Relaxed structures from a DFT study of these cases:
- an N vacancy with added 2 H near the interface of SiO2 on GaN(1-100)
- an N vacancy near the interface of SiO2 on GaN(1-100)

They can include metastable forms and reference structures, such as a clean host or a free molecule. Learned potentials proposed many of the starting structures, and made any amorphous part.

A periodic cell (Ga80H6N79O70Si35, net moment 1 μB), relaxed in HSE06:
270
Lattice="12.7344 0 0 0 10.3688 0 -0.7418 0.9081 25.2844" pbc="T T T"
Ga 10.883 2.731 0.626
N 10.859 4.709 0.565
N 4.562 4.826 0.588
Ga 1.377 8.053 0.596
N 1.444 10.041 0.576
Ga 1.381 2.802 0.654
N 7.701 4.617 0.71
N 1.364 4.756 0.651
Ga 10.921 7.94 0.655
Ga 4.534 8.041 0.738
Ga 7.726 8.015 0.674
N 10.831 9.895 0.654
Ga 4.579 2.876 0.77
N 4.605 10.004 0.789
Ga 7.713 2.697 0.927
N 7.682 9.978 0.887
Ga 12.507 0.248 1.484
Ga 12.478 5.441 1.506
Ga 2.954 5.485 1.547
N 2.963 2.239 1.645
N 12.502 2.195 1.563
Ga 6.144 5.431 1.625
Ga 9.299 5.38 1.599
N 9.323 7.325 1.619
N 2.914 7.426 1.632
N 6.137 7.372 1.641
N 12.542 7.394 1.583
Ga 9.321 0.218 1.714
Ga 2.973 0.288 1.654
N 9.375 2.159 1.726
Ga 6.127 0.268 1.802
N 6.091 2.206 1.805
Ga 12.498 2.842 3.4
N 2.955 4.828 3.389
N 9.321 4.79 3.44
N 12.495 4.803 3.357
Ga 9.331 7.995 3.45
Ga 12.517 8.034 3.409
N 12.511 9.994 3.356
Ga 9.348 2.838 3.514
Ga 2.95 2.872 3.463
N 6.133 4.816 3.461
Ga 2.931 8.042 3.458
Ga 6.139 8.017 3.476
N 9.331 9.949 3.513
N 2.949 9.999 3.46
Ga 6.129 2.868 3.574
N 6.13 9.964 3.575
Ga 1.34 0.275 4.337
N 1.347 2.229 4.348
Ga 10.93 5.445 4.334
Ga 1.347 5.454 4.311
Ga 4.522 0.271 4.414
Ga 7.746 0.251 4.425
Ga 10.945 0.25 4.356
N 4.516 2.224 4.418
N 7.748 2.208 4.422
N 10.946 2.205 4.386
Ga 7.737 5.447 4.372
Ga 4.527 5.465 4.354
N 1.347 7.405 4.373
N 4.527 7.409 4.375
N 7.737 7.39 4.384
N 10.939 7.394 4.36
Ga 1.349 2.871 6.183
Ga 4.534 2.875 6.23
Ga 7.745 2.865 6.24
Ga 10.925 2.865 6.208
N 1.354 4.825 6.155
N 4.54 4.827 6.186
N 7.737 4.817 6.201
N 10.921 4.819 6.173
Ga 7.736 8.046 6.217
Ga 10.933 8.046 6.198
Ga 1.355 8.054 6.203
Ga 4.537 8.053 6.208
N 1.349 10.009 6.173
N 4.528 10.002 6.227
N 7.739 9.996 6.244
N 10.931 9.998 6.193
Ga 2.931 0.284 7.109
Ga 6.129 0.277 7.117
Ga 9.344 0.278 7.122
Ga 12.51 0.277 7.116
N 2.935 2.236 7.107
N 6.139 2.232 7.123
N 9.338 2.232 7.142
N 12.507 2.231 7.118
Ga 2.942 5.47 7.086
Ga 6.138 5.467 7.099
Ga 9.335 5.461 7.106
Ga 12.506 5.468 7.097
N 2.946 7.421 7.123
N 6.13 7.417 7.123
N 9.339 7.413 7.109
N 12.516 7.42 7.149
Ga -0.239 2.889 8.94
Ga 2.947 2.884 8.927
Ga 6.146 2.889 8.946
N -0.231 4.846 8.932
N 2.95 4.837 8.914
N 6.142 4.84 8.926
N 9.332 4.832 8.937
Ga 9.342 8.073 8.936
N -0.227 10.013 8.944
N 2.937 10.023 8.931
N 6.121 10.012 8.935
Ga 9.327 2.882 8.978
Ga -0.207 8.065 8.999
Ga 2.956 8.079 8.957
Ga 6.129 8.064 8.961
N 9.334 10.026 8.953
N 1.355 2.234 9.82
N 4.551 2.239 9.83
Ga 1.367 5.507 9.828
Ga 4.546 5.486 9.822
N 7.748 7.418 9.83
Ga 4.526 10.65 9.847
Ga 7.711 10.673 9.823
N 7.721 2.258 9.898
N 10.921 2.252 9.893
Ga 7.74 5.464 9.853
Ga 10.909 5.484 9.869
N 4.527 7.438 9.908
N 10.91 7.437 9.889
N 1.413 7.452 9.938
Ga 1.357 10.642 9.874
Ga 10.933 10.662 9.873
Ga 1.364 2.917 11.601
Ga 4.548 2.898 11.632
N 1.373 4.879 11.635
N 4.55 4.854 11.628
Ga 7.753 8.09 11.624
N 7.683 10.035 11.621
Ga 10.931 2.918 11.723
N 7.732 4.836 11.679
N 10.898 4.864 11.698
Ga 10.917 8.093 11.721
N 1.359 10.01 11.69
N 4.496 10.021 11.66
N 10.939 10.027 11.698
Ga 7.697 2.9 11.751
Ga 1.439 8.097 11.822
Ga 4.536 8.087 11.757
O -0.183 7.343 12.382
N 2.946 2.289 12.492
N 6.188 7.385 12.535
Ga 9.296 10.653 12.519
N -0.184 2.241 12.594
N 9.323 2.217 12.572
Ga -0.219 5.428 12.59
Ga 6.133 5.424 12.595
Ga 2.967 5.469 12.575
Ga 6.097 10.604 12.607
N 6.091 2.198 12.699
N 9.316 7.551 12.7
Ga -0.209 10.607 12.716
Ga 2.932 10.675 12.66
Ga 9.298 5.475 12.751
N 3.013 7.438 12.993
H 9.333 2.48 13.557
H 11.34 6.475 13.941
Si 2.924 2.947 14.124
O 2.958 4.533 14.097
O 6.079 4.462 14.149
O 5.912 9.581 14.111
O 8.997 9.936 14.14
H 2.836 10.333 14.142
Si 0.049 2.878 14.211
O -0.14 4.465 14.155
Si 6.198 8.013 14.173
H -0.189 10.044 14.154
Si 5.797 2.901 14.314
Si 9.026 8.353 14.289
O 1.523 2.436 14.756
O 4.302 2.438 14.792
O 5.035 7.088 14.828
Si 3.47 7.538 14.787
O 7.635 7.698 14.832
O 11.7 2.119 15.145
Si 11.105 6.743 15.337
O 6.704 2.224 15.444
O 10.157 8.034 15.372
O 3.589 8.938 15.64
O 2.574 6.557 15.719
O 10.28 5.51 15.898
O -0.288 7.148 16.091
O 8.546 3.687 16.401
Si 11.636 2.074 16.753
Si 7.461 2.572 16.809
Si 9.802 4.467 17
O 8.142 1.185 17.234
O 10.741 0.835 17.26
O 11.017 3.465 17.26
Si 2.661 6.362 17.343
Si 3.823 9.07 17.255
O 0.369 2.008 17.404
Si -0.068 7.451 17.662
O 2.662 10.11 17.695
O 3.634 7.559 17.833
O 3.259 4.957 17.86
O 0.247 9.018 17.886
O 1.197 6.513 18.024
O 5.2 9.562 17.973
O 6.609 3.142 18.054
Si 9.4 0.865 18.166
O 9.439 5.21 18.365
O 11.321 7.087 18.453
Si 1.443 9.746 18.689
O 9.163 9.822 18.849
Si 0.654 2.18 18.992
O 1.835 3.206 19.222
Si 3.162 4.081 19.226
Si 10.09 6.401 19.229
O 9.539 2.066 19.26
O 4.403 3.083 19.355
Si 5.944 2.666 19.451
O 8.86 7.387 19.514
Si 5.601 9.924 19.528
O 1.001 11.058 19.508
O 6.087 1.082 19.594
O 2.001 8.65 19.714
O 12.096 2.752 19.756
Si 8.514 8.881 19.979
O 6.898 9.068 20.044
Si 10.701 2.251 20.383
O 3.113 5.013 20.54
O 4.28 9.798 20.483
O 10.711 5.788 20.583
O 6.628 3.294 20.784
O 10.962 0.781 20.939
Si 3.051 8.809 20.919
O 5.607 5.634 21.162
O 3.812 7.445 21.197
O 8.338 5.171 21.362
O 9.335 9.144 21.363
O 10.223 3.327 21.479
Si 4.041 5.907 21.492
Si 6.825 4.666 21.611
Si 9.91 4.898 21.659
O 12.035 8.915 21.83
Si 10.707 9.863 21.862
O 2.064 9.184 22.125
Si 0.589 9.276 22.789
O 3.583 5.681 23.048
O 10.417 5.405 23.117
O 0.311 10.862 23.092
O 6.708 4.651 23.228
O 10.552 10.44 23.354
O 2.615 0.906 23.821
O 8.21 11.038 23.815
O 5.42 11.067 23.864
O 8.299 6.588 23.974
O 5.646 6.818 24.109
Si 1.079 1.29 24.237
O 0.581 8.424 24.151
Si 9.73 1.045 24.304
O 0.761 2.85 24.338
Si 6.913 5.858 24.272
Si 9.882 6.4 24.27
Si 4.052 6.577 24.312
O 10.053 2.61 24.389
O 10.463 7.869 24.406
H 7.051 8.732 24.444
Si 6.853 1.154 24.532
Si 4.022 1.302 24.474
O 4.077 2.893 24.516
O 3.466 8.047 24.464
O 6.949 2.721 24.661
H 0.629 6.013 24.974

A periodic cell (Ga80H6N79O70Si35, charge -1), relaxed in HSE06:
270
Lattice="12.7344 0 0 0 10.3688 0 -0.7418 0.9081 25.2844" pbc="T T T"
Ga 10.88 2.729 0.625
N 10.855 4.708 0.572
N 1.361 4.756 0.646
N 4.561 4.827 0.582
Ga 1.375 8.052 0.597
N 1.442 10.042 0.572
Ga 1.379 2.802 0.653
N 7.699 4.616 0.707
Ga 10.919 7.939 0.657
Ga 4.532 8.041 0.737
Ga 7.724 8.014 0.673
N 10.829 9.893 0.651
Ga 4.577 2.876 0.768
N 4.604 10.004 0.784
Ga 7.712 2.697 0.925
N 7.68 9.978 0.882
Ga 12.505 0.247 1.486
Ga 12.476 5.44 1.51
Ga 2.951 5.484 1.544
N 2.962 2.239 1.638
N 12.5 2.194 1.558
Ga 6.141 5.43 1.625
Ga 9.296 5.379 1.604
N 9.32 7.325 1.615
N 2.912 7.426 1.627
N 6.135 7.371 1.637
N 12.54 7.393 1.581
Ga 9.319 0.216 1.714
Ga 2.971 0.288 1.654
N 9.373 2.157 1.721
Ga 6.125 0.268 1.801
N 6.089 2.206 1.8
Ga 12.496 2.839 3.4
N 2.952 4.825 3.379
N 9.318 4.785 3.436
N 12.493 4.8 3.353
Ga 12.514 8.031 3.412
N 12.508 9.991 3.35
Ga 9.345 2.835 3.514
Ga 2.947 2.87 3.461
N 6.13 4.813 3.454
Ga 2.929 8.039 3.458
Ga 6.137 8.014 3.477
Ga 9.328 7.992 3.452
N 9.329 9.945 3.507
N 2.946 9.996 3.454
Ga 6.126 2.865 3.573
N 6.128 9.961 3.569
Ga 1.338 0.271 4.337
N 1.345 2.224 4.34
Ga 10.927 5.44 4.336
Ga 1.345 5.45 4.311
Ga 7.743 0.247 4.426
Ga 10.942 0.246 4.358
Ga 4.519 0.267 4.414
N 4.513 2.22 4.409
N 7.745 2.203 4.413
N 10.944 2.2 4.378
Ga 7.734 5.442 4.373
Ga 4.523 5.461 4.352
N 1.345 7.402 4.366
N 4.524 7.405 4.367
N 7.734 7.385 4.378
N 10.936 7.39 4.354
N 1.352 4.818 6.142
Ga 1.346 2.865 6.183
Ga 4.531 2.869 6.229
Ga 7.741 2.857 6.24
Ga 10.922 2.857 6.209
N 4.534 4.82 6.172
N 7.733 4.808 6.191
N 10.918 4.811 6.164
Ga 1.351 8.047 6.205
Ga 4.535 8.046 6.21
Ga 7.733 8.038 6.221
Ga 10.929 8.037 6.202
N 1.346 10.001 6.165
N 4.524 9.995 6.218
N 7.736 9.987 6.236
N 10.928 9.989 6.185
Ga 2.927 0.276 7.108
Ga 6.126 0.267 7.117
Ga 9.341 0.267 7.125
Ga 12.506 0.267 7.118
N 2.932 2.227 7.098
N 6.133 2.222 7.11
N 9.335 2.22 7.129
N 12.506 2.221 7.107
Ga 9.332 5.449 7.112
Ga 2.938 5.46 7.084
Ga 6.133 5.459 7.095
Ga 12.503 5.459 7.097
N 2.943 7.412 7.116
N 6.127 7.409 7.115
N 9.336 7.402 7.103
N 12.513 7.411 7.141
Ga -0.245 2.882 8.939
Ga 2.944 2.874 8.928
Ga 6.146 2.883 8.943
N -0.231 4.835 8.914
N 2.944 4.826 8.902
N 6.131 4.829 8.903
N 9.328 4.815 8.927
Ga 9.338 8.051 8.945
N -0.229 9.996 8.934
N 2.933 10.012 8.921
N 6.114 9.995 8.924
N 9.33 10.006 8.944
Ga 9.324 2.869 8.977
Ga -0.218 8.047 9.006
Ga 6.131 8.048 8.967
Ga 2.952 8.066 8.959
N 1.352 2.221 9.813
N 4.549 2.228 9.822
Ga 1.359 5.49 9.829
Ga 4.543 5.471 9.818
N 7.743 7.401 9.828
Ga 4.524 10.639 9.841
Ga 7.707 10.653 9.822
N 7.715 2.231 9.87
N 10.92 2.228 9.87
Ga 7.739 5.441 9.87
Ga 10.9 5.461 9.894
N 1.41 7.437 9.93
N 4.523 7.425 9.901
N 10.905 7.42 9.886
Ga 1.351 10.628 9.87
Ga 10.93 10.644 9.873
Ga 1.359 2.906 11.6
Ga 4.548 2.893 11.628
N 4.529 4.845 11.618
N 7.68 4.793 11.642
N 1.38 4.865 11.631
Ga 7.774 8.056 11.641
N 4.489 10.007 11.646
N 7.668 10.018 11.611
Ga 7.691 2.893 11.73
Ga 10.928 2.912 11.708
N 10.929 4.821 11.672
Ga 10.89 8.063 11.738
N 1.358 9.991 11.679
N 10.944 10.012 11.686
Ga 1.426 8.078 11.821
Ga 4.539 8.074 11.755
O -0.187 7.32 12.373
N 9.318 2.185 12.529
N 2.944 2.274 12.486
N 6.181 7.372 12.536
Ga 9.291 10.626 12.512
N -0.183 2.215 12.59
Ga -0.24 5.395 12.571
Ga 6.14 5.406 12.569
Ga 2.963 5.454 12.578
Ga 6.094 10.595 12.595
Ga 2.929 10.661 12.646
N 6.083 2.183 12.698
N 9.311 7.635 12.721
Ga -0.216 10.588 12.704
N 3.01 7.43 12.992
Ga 9.252 5.268 13.116
H 9.323 2.474 13.508
H 11.386 6.494 13.986
Si 2.923 2.926 14.12
O -0.123 4.443 14.15
O 2.949 4.512 14.101
O 6.008 4.467 14.136
O 5.871 9.578 14.097
H -0.182 10.014 14.139
H 2.825 10.314 14.126
Si 0.052 2.857 14.201
Si 6.192 8.014 14.167
O 8.982 9.996 14.172
Si 5.785 2.901 14.302
Si 9.017 8.4 14.281
O 1.525 2.408 14.755
O 4.298 2.411 14.794
O 5.029 7.1 14.843
Si 3.466 7.545 14.775
O 7.624 7.749 14.845
O 11.715 2.092 15.15
O 6.717 2.276 15.446
Si 11.122 6.814 15.361
O 10.129 8.066 15.387
O 3.571 8.945 15.642
O 2.567 6.566 15.712
O 10.423 5.584 16.073
O -0.276 7.294 16.099
O 8.533 3.804 16.428
Si 11.647 2.046 16.752
Si 7.482 2.645 16.796
Si 9.834 4.491 17.046
O 8.193 1.265 17.204
Si 3.822 9.079 17.248
O 10.775 0.8 17.287
O 10.982 3.406 17.27
Si 2.652 6.382 17.331
O 0.379 2.011 17.416
Si -0.065 7.508 17.677
O 2.674 10.129 17.705
O 3.631 7.571 17.833
O 3.255 4.978 17.851
O 1.192 6.546 18.019
O 0.244 9.068 17.951
O 5.2 9.566 17.979
O 6.615 3.169 18.055
Si 9.414 0.883 18.155
O 9.495 5.176 18.454
O 11.339 7.121 18.488
Si 1.467 9.779 18.716
O 9.12 9.841 18.823
Si 0.668 2.202 18.997
O 1.837 3.244 19.225
Si 3.17 4.109 19.217
O 9.549 2.059 19.277
Si 10.115 6.422 19.258
Si 5.949 2.683 19.442
O 4.408 3.108 19.357
O 1.048 0.728 19.54
O 8.864 7.398 19.509
Si 5.604 9.939 19.526
O 6.091 1.097 19.581
O 2.027 8.671 19.729
O 12.109 2.772 19.762
Si 8.51 8.894 19.964
O 6.894 9.077 20.053
Si 10.716 2.264 20.384
O 3.125 5.049 20.528
O 4.293 9.826 20.5
O 10.725 5.85 20.639
O 6.634 3.302 20.783
Si 3.072 8.83 20.935
O 10.991 0.799 20.951
O 5.621 5.646 21.161
O 3.843 7.471 21.216
O 9.346 9.166 21.34
O 8.347 5.18 21.37
O 10.239 3.348 21.473
Si 4.056 5.926 21.49
Si 6.834 4.672 21.61
Si 9.921 4.914 21.67
O 12.042 8.92 21.827
Si 10.717 9.873 21.854
O 2.074 9.191 22.139
Si 0.593 9.279 22.79
O 3.588 5.685 23.042
O 10.417 5.39 23.143
O 0.31 10.863 23.094
O 6.711 4.654 23.227
O 10.55 10.436 23.351
O 2.614 0.913 23.818
O 8.209 11.038 23.811
O 5.419 11.07 23.86
O 8.299 6.591 23.975
O 5.647 6.82 24.105
O 0.58 8.424 24.149
Si 1.077 1.293 24.238
Si 9.729 1.042 24.302
O 0.758 2.853 24.334
Si 6.913 5.859 24.272
Si 9.88 6.399 24.28
Si 4.053 6.579 24.31
O 10.052 2.607 24.386
O 10.463 7.868 24.408
H 7.048 8.736 24.441
Si 6.852 1.154 24.529
Si 4.021 1.305 24.472
O 4.077 2.895 24.511
O 3.469 8.05 24.46
O 6.947 2.721 24.657
H 0.623 6.014 24.97

A periodic cell (Ga80H6N79O70Si35, charge +2, net moment 1 μB), relaxed in HSE06:
270
Lattice="12.7344 0 0 0 10.3688 0 -0.7418 0.9081 25.2844" pbc="T T T"
N 10.83 4.721 0.525
Ga 10.85 2.745 0.616
Ga 1.352 2.804 0.64
N 4.531 4.845 0.622
Ga 10.886 7.95 0.642
Ga 1.348 8.052 0.609
N 10.804 9.905 0.637
N 1.418 10.037 0.577
N 7.666 4.632 0.724
N 1.339 4.759 0.657
Ga 7.688 8.028 0.667
Ga 4.546 2.89 0.769
Ga 4.501 8.067 0.763
N 4.575 10.021 0.794
Ga 7.681 2.709 0.917
N 7.65 9.99 0.884
Ga 12.476 0.254 1.466
Ga 12.443 5.445 1.487
N 2.931 2.248 1.648
N 12.47 2.202 1.559
Ga 6.114 5.444 1.643
Ga 9.273 5.389 1.582
Ga 2.92 5.492 1.563
N 9.286 7.333 1.609
N 12.502 7.396 1.583
Ga 9.291 0.228 1.696
Ga 2.942 0.298 1.652
N 9.343 2.17 1.723
N 2.882 7.432 1.653
N 6.107 7.384 1.655
Ga 6.098 0.282 1.796
N 6.062 2.22 1.807
Ga 12.464 2.846 3.388
N 2.921 4.831 3.413
N 9.282 4.797 3.44
N 12.457 4.808 3.358
Ga 9.282 8.001 3.429
Ga 12.478 8.036 3.399
N 12.475 9.998 3.353
Ga 9.309 2.846 3.503
Ga 2.916 2.877 3.46
N 6.095 4.822 3.485
Ga 2.898 8.048 3.465
Ga 6.1 8.025 3.478
N 2.917 10.006 3.467
N 9.288 9.955 3.504
Ga 6.093 2.875 3.572
N 6.092 9.972 3.575
Ga 1.305 0.278 4.322
Ga 10.903 0.257 4.329
Ga 10.889 5.45 4.319
Ga 1.309 5.459 4.308
N 10.889 7.396 4.34
Ga 4.489 0.276 4.41
Ga 7.704 0.257 4.41
N 1.311 2.232 4.353
N 4.483 2.229 4.431
N 7.712 2.214 4.432
N 10.908 2.211 4.384
Ga 4.491 5.469 4.37
Ga 7.7 5.452 4.375
N 1.311 7.408 4.375
N 4.494 7.413 4.396
N 7.694 7.394 4.392
Ga 1.317 2.875 6.172
Ga 4.5 2.878 6.232
Ga 7.698 2.87 6.236
Ga 10.88 2.87 6.19
N 1.321 4.828 6.173
N 4.504 4.828 6.222
N 7.689 4.821 6.228
N 10.873 4.822 6.182
Ga 7.676 8.049 6.21
Ga 1.323 8.054 6.19
Ga 4.499 8.054 6.218
Ga 10.866 8.05 6.152
N 1.317 10.011 6.177
N 4.497 10.003 6.237
N 7.683 9.998 6.242
N 10.875 10.005 6.181
Ga 2.904 0.282 7.096
Ga 6.087 0.277 7.126
Ga 9.284 0.283 7.085
Ga 12.463 0.287 7.066
N 2.9 2.236 7.121
N 12.465 2.239 7.111
Ga 2.905 5.478 7.102
Ga 6.095 5.47 7.127
Ga 9.29 5.47 7.099
Ga 12.466 5.473 7.074
N 2.913 7.425 7.147
N 9.28 7.417 7.101
N 12.449 7.417 7.078
N 6.102 2.235 7.153
N 9.295 2.238 7.152
N 6.085 7.419 7.168
Ga 2.928 2.89 8.921
Ga 12.459 2.9 8.909
N 12.468 4.843 8.944
Ga 9.267 8.072 8.91
Ga 12.434 8.068 8.88
N 2.921 10.019 8.94
N 9.252 10.029 8.932
N 12.448 10.03 8.914
Ga 6.104 2.885 8.962
Ga 9.271 2.894 8.963
N 2.914 4.841 8.96
N 6.099 4.841 8.994
N 9.288 4.84 8.972
Ga 2.908 8.07 8.983
Ga 6.071 8.062 8.995
N 6.08 10.011 8.968
N 1.315 2.253 9.814
Ga 1.322 5.525 9.831
Ga 10.892 5.503 9.821
N 1.286 7.448 9.797
N 10.836 7.433 9.823
Ga 1.333 10.662 9.772
Ga 7.662 10.681 9.839
Ga 10.843 10.685 9.76
N 4.516 2.228 9.865
N 7.686 2.274 9.941
N 10.879 2.271 9.887
Ga 4.492 5.485 9.883
Ga 7.696 5.478 9.865
N 7.702 7.424 9.878
Ga 4.494 10.633 9.881
N 4.476 7.433 10.003
Ga 1.39 2.932 11.576
Ga 0.881 8.069 11.63
N 1.31 10.038 11.621
N 10.828 10.094 11.628
Ga 4.539 2.873 11.658
Ga 10.853 2.917 11.692
N 4.524 4.835 11.714
N 1.351 4.897 11.699
Ga 7.767 8.121 11.654
Ga 11.095 8.121 11.653
N 4.487 9.986 11.719
N 7.662 10.052 11.662
Ga 7.666 2.901 11.782
N 7.768 4.861 11.783
N 10.908 4.853 11.758
Ga 4.574 8.058 11.864
Ga -0.281 10.748 12.204
N 2.923 2.226 12.494
Ga 9.35 5.663 12.478
Ga 9.247 10.696 12.534
N -0.218 2.243 12.569
N 9.294 2.256 12.621
N 6.258 7.389 12.648
Ga 2.885 10.583 12.648
N 6.078 2.2 12.745
Ga -0.212 5.362 12.679
Ga 2.968 5.426 12.712
Ga 6.122 5.447 12.657
N 9.427 7.562 12.67
Ga 6.077 10.596 12.67
H 2.463 7.707 13.293
N 3.384 7.259 13.403
H 9.317 2.497 13.61
O 12.109 6.656 13.84
Si 2.871 2.794 14.137
H 2.765 10.143 14.112
O 2.61 4.378 14.178
O 5.963 4.48 14.187
O 6.07 9.587 14.194
O 9.241 9.937 14.153
Si 0.066 2.508 14.25
Si 6.409 8.03 14.293
Si 9.264 8.359 14.297
Si 5.765 2.907 14.356
O 0.019 4.166 14.369
O 1.536 2.074 14.742
H 0.903 4.482 14.684
O 4.269 2.416 14.804
O 7.888 7.723 14.855
O 11.663 1.741 15.066
Si 3.848 7.38 15.146
O 10.179 5.412 15.211
Si 11.306 6.631 15.222
O 5.43 7.073 15.155
O 10.463 7.997 15.291
O 6.662 2.287 15.508
O 3.781 8.861 15.803
O 2.951 6.362 16.016
O -0.414 6.583 16.437
O 8.181 4.107 16.452
Si 9.676 4.652 16.597
Si 11.473 2.041 16.671
O 10.607 3.37 16.769
Si 7.412 2.732 16.864
O 8.347 1.454 17.09
O 0.195 2.392 17.241
O 10.802 0.804 17.432
Si 3.942 9.118 17.411
O 0.488 8.892 17.53
Si 2.871 6.338 17.664
O 2.78 10.198 17.722
O 9.851 5.649 17.815
Si 0.066 7.344 17.785
O 3.718 7.648 18.079
O 5.32 9.615 18.085
Si 9.37 0.94 18.208
O 6.557 3.015 18.187
O 3.508 4.987 18.24
O 1.353 6.451 18.192
Si 1.427 9.796 18.512
Si 0.522 2.301 18.837
O 11.582 7.34 18.823
O 8.923 9.91 18.8
O 0.751 0.737 19.126
O 1.784 3.206 19.117
Si 10.235 6.504 19.13
O 9.481 2.111 19.321
O 4.313 2.75 19.387
Si 3.191 3.889 19.398
O 8.955 7.417 19.428
Si 5.889 2.52 19.584
O 12.002 2.852 19.674
O 1.839 8.821 19.7
Si 5.641 9.817 19.69
O 6.151 0.966 19.86
Si 8.517 8.867 19.966
O 6.905 8.906 20.162
Si 10.681 2.277 20.41
O 10.595 5.569 20.377
O 4.28 9.559 20.551
O 3.148 4.579 20.845
O 11.027 0.796 20.891
O 6.467 3.306 20.869
O 3.403 7.166 20.933
Si 2.93 8.688 20.874
O 5.518 5.701 21.217
O 8.242 5.148 21.323
O 9.382 9.17 21.3
O 10.177 3.296 21.544
Si 3.924 5.796 21.546
Si 6.724 4.697 21.642
Si 9.818 4.873 21.601
O 12.025 8.896 21.84
Si 10.738 9.89 21.836
O 2.047 9.063 22.154
Si 0.575 9.222 22.812
O 10.354 5.499 23.004
O 3.509 5.74 23.115
O 0.314 10.816 23.092
O 6.646 4.684 23.257
O 10.536 10.496 23.309
O 2.597 0.904 23.814
O 8.183 11.04 23.811
O 5.393 11.079 23.863
O 8.251 6.612 23.974
O 5.603 6.857 24.145
Si 1.058 1.276 24.231
Si 9.841 6.43 24.224
O 0.541 8.384 24.18
Si 9.702 1.064 24.284
O 0.724 2.833 24.334
Si 6.866 5.892 24.291
O 10.017 2.63 24.385
Si 4.013 6.621 24.36
O 10.42 7.898 24.386
H 7.011 8.755 24.437
Si 6.826 1.164 24.523
Si 3.996 1.313 24.471
O 4.044 2.905 24.519
O 3.426 8.089 24.494
O 6.928 2.731 24.654
H 0.614 6.028 24.984
